Relaxed structures from a DFT study of an N vacancy near the interface of Al2O3 on GaN(0001)

They can include metastable forms and reference structures, such as a clean host or a free molecule. Learned potentials proposed many of the starting structures, and made any amorphous part.

A periodic cell (Al104Ga150H8N149O158, charge +3), relaxed in HSE06:
569
Lattice="11.037 11.47 0 -11.92 11.47 0 -0.3313 -0.3754 23.6772" pbc="T T T"
N -3.626 5.499 0.045
N 0.793 10.093 0.04
N -4.06 16.968 0.044
N 0.351 21.556 0.04
N 2.524 4.006 0.095
N -0.526 4.789 0.143
N -3.18 13.928 0.114
N 8.294 13.927 0.115
N 2.082 15.477 0.072
N -0.967 16.256 0.122
N 0.334 1.684 0.19
N 4.751 6.268 0.165
N -4.519 8.556 0.154
N 6.961 8.557 0.155
N -7.575 9.363 0.185
N 3.904 9.37 0.184
N -5.382 11.642 0.235
N 6.095 11.645 0.236
N -0.106 13.161 0.193
N 4.303 17.737 0.172
N 1.681 7.062 0.282
N -1.439 7.837 0.292
N -2.324 10.893 0.281
N 9.154 10.89 0.284
N 1.239 18.533 0.253
N -1.877 19.303 0.293
Ga -8.935 10.621 0.734
Ga 2.545 10.633 0.734
Ga -6.759 12.952 0.664
Ga 4.715 12.957 0.667
Ga -9.762 13.651 0.678
Ga 1.716 13.67 0.693
Ga -4.562 15.209 0.666
Ga 6.906 15.209 0.666
Ga -7.595 15.942 0.729
Ga 3.864 15.94 0.743
Ga -1.01 2.998 0.75
Ga 1.223 5.241 0.803
Ga -1.918 6.013 0.784
Ga -4.932 6.754 0.766
Ga 3.493 7.582 0.799
Ga 0.331 8.371 0.818
Ga -5.815 9.829 0.82
Ga 5.669 9.831 0.819
Ga -0.516 11.345 0.792
Ga -3.621 12.204 0.845
Ga 7.856 12.199 0.845
Ga -1.445 14.483 0.764
Ga 0.782 16.713 0.793
Ga -2.342 17.474 0.795
Ga -5.359 18.223 0.763
Ga 3.034 19.043 0.812
Ga -0.101 19.824 0.828
Ga -0.955 22.8 0.792
Ga -2.801 9.092 0.876
Ga 8.685 9.084 0.878
N -0.983 2.958 2.715
N 4.325 4.494 2.706
N -1.883 6.028 2.747
N -4.955 6.792 2.733
N 6.533 6.789 2.731
N 3.453 7.573 2.748
N -8.939 10.618 2.707
N 2.54 10.626 2.708
N -0.528 11.382 2.74
N -6.736 12.913 2.666
N 4.743 12.914 2.664
N -9.81 13.654 2.663
N 1.671 13.675 2.67
N -1.417 14.446 2.719
N -4.519 15.201 2.675
N 6.953 15.201 2.678
N 3.863 15.962 2.711
N 0.785 16.735 2.739
N -0.967 22.843 2.741
N 1.228 5.264 2.804
N 0.342 8.348 2.764
N -2.759 9.095 2.806
N 8.724 9.092 2.806
N -5.833 9.857 2.762
N 5.651 9.858 2.762
N -3.633 12.164 2.777
N 7.846 12.16 2.778
N -2.307 17.487 2.75
N 2.992 19.034 2.753
N -0.089 19.801 2.767
Ga 0.351 1.686 3.346
Ga 2.592 3.934 3.281
Ga -0.595 4.735 3.312
Ga -3.658 5.502 3.35
Ga 4.775 6.278 3.343
Ga 1.688 7.105 3.319
Ga -8.48 12.39 3.33
Ga 2.989 12.415 3.333
Ga -0.087 13.177 3.349
Ga -6.263 14.679 3.32
Ga 5.191 14.688 3.323
Ga 4.312 17.744 3.348
Ga -1.431 7.814 3.377
Ga -4.527 8.572 3.396
Ga 6.961 8.571 3.395
Ga -7.61 9.352 3.362
Ga 3.877 9.375 3.36
Ga 0.794 10.134 3.392
Ga -2.302 10.89 3.389
Ga 9.179 10.88 3.389
Ga -5.41 11.654 3.359
Ga 6.064 11.659 3.356
Ga 8.271 13.948 3.36
Ga -3.187 13.956 3.36
Ga 2.104 15.45 3.352
Ga -0.977 16.223 3.378
Ga -4.073 16.971 3.35
Ga 1.228 18.513 3.386
Ga -1.861 19.272 3.382
Ga 0.354 21.577 3.394
N 0.348 1.695 5.321
N 2.567 3.958 5.301
N -0.559 4.741 5.329
N -3.631 5.517 5.314
N 4.758 6.289 5.314
N 1.672 7.067 5.328
N -1.415 7.804 5.343
N -4.511 8.588 5.345
N 6.968 8.586 5.344
N -7.611 9.353 5.319
N 3.867 9.357 5.323
N 0.784 10.105 5.346
N -2.294 10.879 5.343
N 9.188 10.88 5.344
N -5.401 11.651 5.315
N 6.077 11.653 5.312
N -8.495 12.403 5.303
N 2.982 12.406 5.3
N -0.092 13.164 5.312
N -3.175 13.937 5.322
N 8.3 13.94 5.329
N -6.272 14.692 5.294
N 5.202 14.694 5.292
N 2.098 15.453 5.316
N -0.977 16.219 5.336
N -4.07 16.988 5.309
N 4.315 17.758 5.307
N 1.221 18.511 5.338
N -1.857 19.277 5.337
N 0.342 21.575 5.344
Ga 1.232 5.255 5.444
Ga -1.885 6.034 5.946
Ga -4.961 6.8 5.935
Ga 6.544 6.796 5.944
Ga 3.453 7.575 5.929
Ga -5.847 9.868 5.95
Ga 5.645 9.872 5.941
Ga 7.846 12.141 5.945
Ga -6.729 12.911 5.937
Ga 4.744 12.918 5.938
Ga -4.497 15.208 5.934
Ga 6.956 15.206 5.941
Ga -7.58 15.97 5.901
Ga 3.869 15.969 5.917
Ga 2.986 19.033 5.943
Ga 2.103 2.176 5.953
Ga -0.975 2.944 5.96
Ga 0.332 8.335 5.964
Ga -2.741 9.098 5.968
Ga 8.751 9.087 5.966
Ga -8.934 10.615 5.961
Ga 2.546 10.637 5.963
Ga -0.535 11.397 5.977
Ga 10.949 11.374 5.989
Ga -3.63 12.153 5.953
Ga 1.662 13.675 5.966
Ga -1.407 14.436 5.97
Ga 0.783 16.73 5.981
Ga -2.303 17.493 5.959
Ga -0.097 19.785 5.981
N 2.086 2.19 7.931
N -0.952 2.945 7.939
N -4.06 3.741 7.901
N 4.324 4.521 7.861
N -1.879 6.032 7.914
N -4.955 6.827 7.885
N 6.539 6.811 7.894
N -8.058 7.57 7.895
N 3.439 7.572 7.895
N 0.333 8.312 7.934
N -2.71 9.086 7.924
N -5.85 9.883 7.9
N 5.649 9.881 7.893
N -8.95 10.611 7.915
N 2.531 10.625 7.921
N -0.529 11.388 7.939
N -3.629 12.141 7.91
N 7.853 12.12 7.904
N -6.752 12.925 7.894
N 4.737 12.916 7.889
N 1.655 13.669 7.93
N -1.397 14.426 7.933
N -4.484 15.215 7.889
N 3.871 15.98 7.864
N -2.31 17.492 7.912
N -0.096 19.781 7.937
N -3.151 20.557 7.92
N -11.99 11.381 7.953
N 0.775 16.729 7.955
Ga -6.729 6.298 8.487
Ga 4.793 6.307 8.514
Ga -4.507 8.625 8.516
Ga 6.991 8.615 8.517
Ga -7.612 9.347 8.537
Ga 3.908 9.42 8.54
Ga -3.164 13.919 8.537
Ga 8.245 13.875 8.539
Ga -6.211 14.683 8.501
Ga 5.179 14.702 8.5
Ga 2.126 15.451 8.539
Ga -3.714 5.543 8.56
Ga -1.432 7.803 8.616
Ga -10.692 10.068 8.618
Ga 0.773 10.157 8.616
Ga -2.293 10.884 8.579
Ga 9.199 10.864 8.581
Ga -5.402 11.665 8.551
Ga 6.069 11.672 8.552
Ga -8.474 12.331 8.591
Ga 2.982 12.415 8.58
Ga -0.092 13.156 8.628
Ga -1.012 16.221 8.579
Ga -4.062 17.003 8.56
Ga 1.231 18.522 8.574
Ga -1.849 19.253 8.586
Ga 0.343 1.646 8.669
Ga 2.879 3.69 8.686
Ga -0.995 4.627 8.744
Ga 1.778 7.462 8.733
N -6.694 6.317 10.409
N 4.788 6.323 10.425
N -4.49 8.67 10.445
N 6.99 8.671 10.446
N -6.289 14.732 10.418
N 5.191 14.725 10.422
N -2.731 2.461 10.467
N 2.607 3.976 10.52
N -3.662 5.537 10.517
N -7.625 9.376 10.475
N 3.852 9.373 10.473
N -2.258 10.885 10.522
N 9.22 10.885 10.525
N -5.433 11.721 10.495
N 6.049 11.718 10.496
N -8.523 12.399 10.538
N 2.958 12.395 10.531
N -3.176 13.926 10.471
N 2.161 15.445 10.499
N -4.103 17.004 10.52
N -1.849 19.222 10.537
N 0.349 1.632 10.648
N -0.619 4.734 10.58
N 1.701 7.039 10.57
N -1.409 7.752 10.554
N -10.673 10.013 10.58
N 0.804 10.013 10.571
N -0.095 13.105 10.621
N -1.043 16.214 10.551
N 1.259 18.497 10.556
Ga 1.216 5.218 11.004
Ga 0.784 16.685 11.009
Ga -4.095 3.718 11.053
Ga -4.978 6.88 11.08
Ga 6.537 6.879 11.084
Ga -7.989 7.584 11.085
Ga 3.537 7.601 11.129
Ga -2.72 9.124 11.109
Ga -5.851 9.925 11.065
Ga 5.642 9.928 11.078
Ga -1.441 14.403 11.15
Ga -4.514 15.19 11.058
Ga -7.496 16.042 11.117
Ga 3.933 16.025 11.075
Ga -3.14 20.574 11.1
Ga -1.015 2.88 11.208
Ga -8.939 10.597 11.222
Ga 2.541 10.623 11.214
Ga -3.638 12.147 11.17
Ga 7.838 12.134 11.173
Ga -6.761 12.989 11.168
Ga 4.706 12.992 11.165
Ga 1.683 13.688 11.203
Ga -1.978 6.054 11.328
Ga 0.308 8.268 11.308
Ga -11.99 11.241 11.316
Ga -0.514 11.282 11.305
Ga -9.8 13.646 11.262
Ga -2.377 17.491 11.284
Ga -0.1 19.694 11.262
H -3.604 12.091 12.708
H 7.888 12.125 12.71
O 1.079 5.054 12.817
O -4.875 7.399 12.835
O 6.589 7.405 12.84
O 0.654 16.499 12.836
O -7.575 7.514 12.878
O 3.884 7.512 12.91
O -2.388 8.957 12.925
O -6.146 10.003 12.875
O 5.313 10.006 12.879
O -7.132 13.434 12.915
O 4.359 13.4 12.932
O -4.607 14.833 12.87
O 6.874 14.845 12.864
O 4.326 16.242 12.917
O -7.141 16.258 12.937
O -2.838 20.435 12.923
O 1.402 13.924 13.035
O 1.834 2.497 13.063
O -1.097 3.016 13.099
O -0.241 10.699 13.086
O -8.919 10.844 13.095
O 2.549 10.823 13.084
O -1.524 14.475 13.079
O -2.886 17.608 13.134
O -0.68 22.177 13.103
O -2.443 6.137 13.154
O 0.236 7.85 13.169
O -0.211 19.316 13.162
Al -3.33 7.685 13.69
Al 5.158 14.767 13.749
Al -3.769 19.149 13.68
Al 0.49 3.621 13.821
Al -6.172 8.392 13.813
Al 5.308 8.405 13.832
Al -6.317 14.768 13.761
Al 0.073 15.061 13.794
Al -2.791 2.908 13.922
Al 4.046 6.078 13.944
Al -7.311 10.893 13.948
Al -3.197 14.378 13.891
Al 3.604 17.55 13.909
Al 0.403 17.845 13.948
Al 0.846 6.385 13.963
Al 4.146 10.914 13.959
Al -0.911 9.216 14.101
Al -1.345 20.667 14.085
Al -10.345 11.127 14.334
Al 1.13 11.133 14.315
Al 2.406 13.856 14.52
Al -9.098 13.878 14.565
O -3.267 12.803 14.745
O 8.222 12.792 14.748
O 2.006 17.664 14.746
O -0.277 5.222 14.824
O 2.439 6.187 14.761
O -0.722 16.698 14.832
Al -2.141 5.746 14.948
O -4.502 8.631 14.855
O 6.97 8.636 14.857
Al -2.576 17.212 14.921
O -7.211 9.429 14.979
O 4.254 9.436 14.983
O 5.103 11.949 15.012
O -6.393 11.963 14.998
O 3.699 15.03 14.999
O -7.803 15.062 15.004
O -6.381 6.872 15.052
O 5.093 6.881 15.071
O -1.831 7.634 15.106
O -2.283 19.101 15.1
O 0.425 0.78 15.193
O -2.496 4.03 15.196
O 0.698 9.614 15.231
O 9.448 10.25 15.218
O -2.035 10.262 15.22
O -8.88 12.216 15.221
O -0.016 12.247 15.187
O 2.624 12.19 15.191
O 6.253 14.443 15.202
O -5.263 14.454 15.225
O -2.954 15.501 15.177
O 0.263 21.075 15.236
O 0.932 14.602 15.345
O 1.342 3.151 15.373
Al -1.772 11.99 15.376
Al 9.71 11.973 15.381
Al -4.896 12.646 15.588
Al 6.595 12.635 15.595
O -3.947 5.951 15.666
O -4.39 17.426 15.663
Al -3.511 9.648 15.948
Al 7.97 9.648 15.945
Al -4.972 7.331 16.131
Al 6.511 7.336 16.14
Al -4.017 4.226 16.298
Al -4.459 15.705 16.29
Al 2.432 6.498 16.513
Al -7.416 12.315 16.502
Al 4.074 12.313 16.505
Al 2.001 17.973 16.492
Al -0.147 5.07 16.639
O -4.226 11.101 16.55
O 7.266 11.101 16.562
Al 0.191 13.47 16.642
Al -0.582 16.576 16.639
Al 0.621 1.977 16.657
Al -7.397 9.169 16.67
Al 4.074 9.167 16.673
Al -7.574 15.43 16.738
Al 3.893 15.423 16.729
O -1.152 1.462 16.842
O -8.867 8.22 16.838
O 2.591 8.223 16.84
O -1.589 12.966 16.823
O 0.308 18.043 16.834
O 0.747 6.522 16.855
Al 0.971 9.082 16.89
Al 0.525 20.507 16.887
O -1.738 5.828 16.951
Al -1.863 7.611 17.044
O -2.181 17.303 16.956
Al -2.312 19.083 17.033
O -3.508 8.281 17.083
O 7.963 8.282 17.084
O -5.771 12.911 17.199
O 5.718 12.916 17.201
O -8.111 13.836 17.282
O 3.37 13.827 17.284
O 3.224 5.213 17.418
O -6.144 8.06 17.353
O 5.326 8.06 17.36
O -0.717 8.904 17.442
O -6.001 15.994 17.372
O 5.474 15.981 17.361
O 2.774 16.68 17.402
O -1.169 20.375 17.439
O 0.005 3.569 17.523
O -7.495 10.762 17.465
O 3.982 10.761 17.467
O -0.393 15.069 17.505
O -2.971 3.829 17.778
O -3.415 15.304 17.769
Al -1.925 2.463 18.038
Al -2.384 13.932 18.029
Al -4.781 11.834 18.073
Al 6.706 11.841 18.081
O -10.407 12.872 18.136
O 1.065 12.878 18.128
O -9.937 9.836 18.466
O 1.543 9.852 18.471
Al -2.419 5.358 18.707
O -3.428 12.649 18.748
Al -2.86 16.833 18.703
O 8.053 12.658 18.762
O -1.788 7.202 18.995
Al -8.642 13.786 18.967
Al 2.851 13.792 18.974
O -2.233 18.684 19.001
Al -6.411 7.683 19.069
Al 5.064 7.686 19.075
Al -1.197 9.334 19.117
Al -1.647 20.79 19.118
Al -10.388 11.436 19.203
Al 1.093 11.454 19.204
Al -6.035 16.111 19.202
Al 5.443 16.108 19.192
O -5.57 10.795 19.252
O 5.906 10.802 19.255
O -0.631 11.042 19.309
O -1.075 22.501 19.31
Al 0.305 3.473 19.397
O 2.128 3.68 19.37
Al 2.922 5.323 19.382
O -6.835 6.013 19.408
O 4.64 6.018 19.43
O -7.738 8.816 19.428
O 3.737 8.82 19.432
O -2.791 10.125 19.375
O 8.683 10.127 19.379
Al -7.387 10.653 19.365
Al 4.09 10.659 19.365
Al -0.131 14.949 19.377
O 1.698 15.151 19.368
Al 2.481 16.797 19.375
O 1.217 18.115 19.442
O -0.921 2.204 19.509
O -0.777 4.96 19.466
O 1.661 6.647 19.451
O -1.368 13.685 19.487
O -1.217 16.435 19.451
O -8.53 12.071 19.606
O 2.945 12.074 19.603
O -3.951 5.2 19.708
Al 1.932 8.451 19.652
Al -2.06 11.987 19.684
Al 9.418 11.977 19.689
O -7.126 14.748 19.671
O 4.364 14.744 19.669
O -4.391 16.674 19.708
Al 1.493 19.917 19.651
Al -0.206 6.67 19.822
Al -0.651 18.14 19.823
O -4.988 8.103 19.946
O 6.488 8.107 19.949
Al -4.364 9.691 19.873
Al 7.109 9.696 19.877
O 0.101 8.505 20.081
O -0.34 19.974 20.086
O -10.341 11.181 21.137
O 1.136 11.188 21.138
O 0.531 3.627 21.329
O 3.037 5.143 21.312
O -7.504 10.621 21.326
O 3.972 10.627 21.326
O -5.192 13.567 21.349
O 0.089 15.096 21.308
O 2.599 16.617 21.302
O -2.602 12.109 21.414
O 8.876 12.105 21.421
O 6.287 13.573 21.353
O -9.447 8.644 21.47
O 2.029 8.649 21.473
Al -6.686 14.414 21.545
Al 4.791 14.418 21.55
O -6.119 16.242 21.534
O 5.356 16.246 21.538
O -2.519 3.863 21.6
Al -3.886 5.13 21.645
O -0.7 6.324 21.568
O -4.237 9.758 21.643
O 7.236 9.762 21.646
O -8.52 13.756 21.563
O 2.963 13.758 21.553
O -2.963 15.33 21.588
Al -4.321 16.601 21.646
O -1.147 17.788 21.561
O -3.463 6.919 21.731
O -6.652 7.642 21.747
O 4.824 7.647 21.75
Al -8.759 11.923 21.666
Al 2.718 11.93 21.672
O -3.907 18.391 21.733
O -1.45 9.267 21.753
Al 0.472 9.598 21.765
O -1.895 20.733 21.753
Al 0.03 21.058 21.764
Al 2.233 3.645 21.863
Al -0.876 4.527 21.919
Al -4.852 8.07 21.888
Al 6.628 8.072 21.89
Al -3.58 13.61 21.903
Al 7.899 13.608 21.901
Al 1.79 15.118 21.851
Al -1.317 15.989 21.912
Al 4.478 5.9 21.973
Al -7.821 9.001 22.002
Al 3.657 9.008 21.999
Al 4.031 17.368 21.986
Al -1.859 7.533 22.139
Al -2.715 10.483 22.136
Al 8.763 10.478 22.139
Al -2.299 18.997 22.143
H -0.023 1.282 22.848
H 1.34 6.7 22.939
H -5.676 11.235 22.893
H 5.8 11.238 22.894
H -0.46 12.766 22.851
H 0.905 18.185 22.912
N -8.827 11.977 23.651
N 2.649 11.985 23.653
N -6.658 14.333 23.655
N 4.815 14.337 23.658
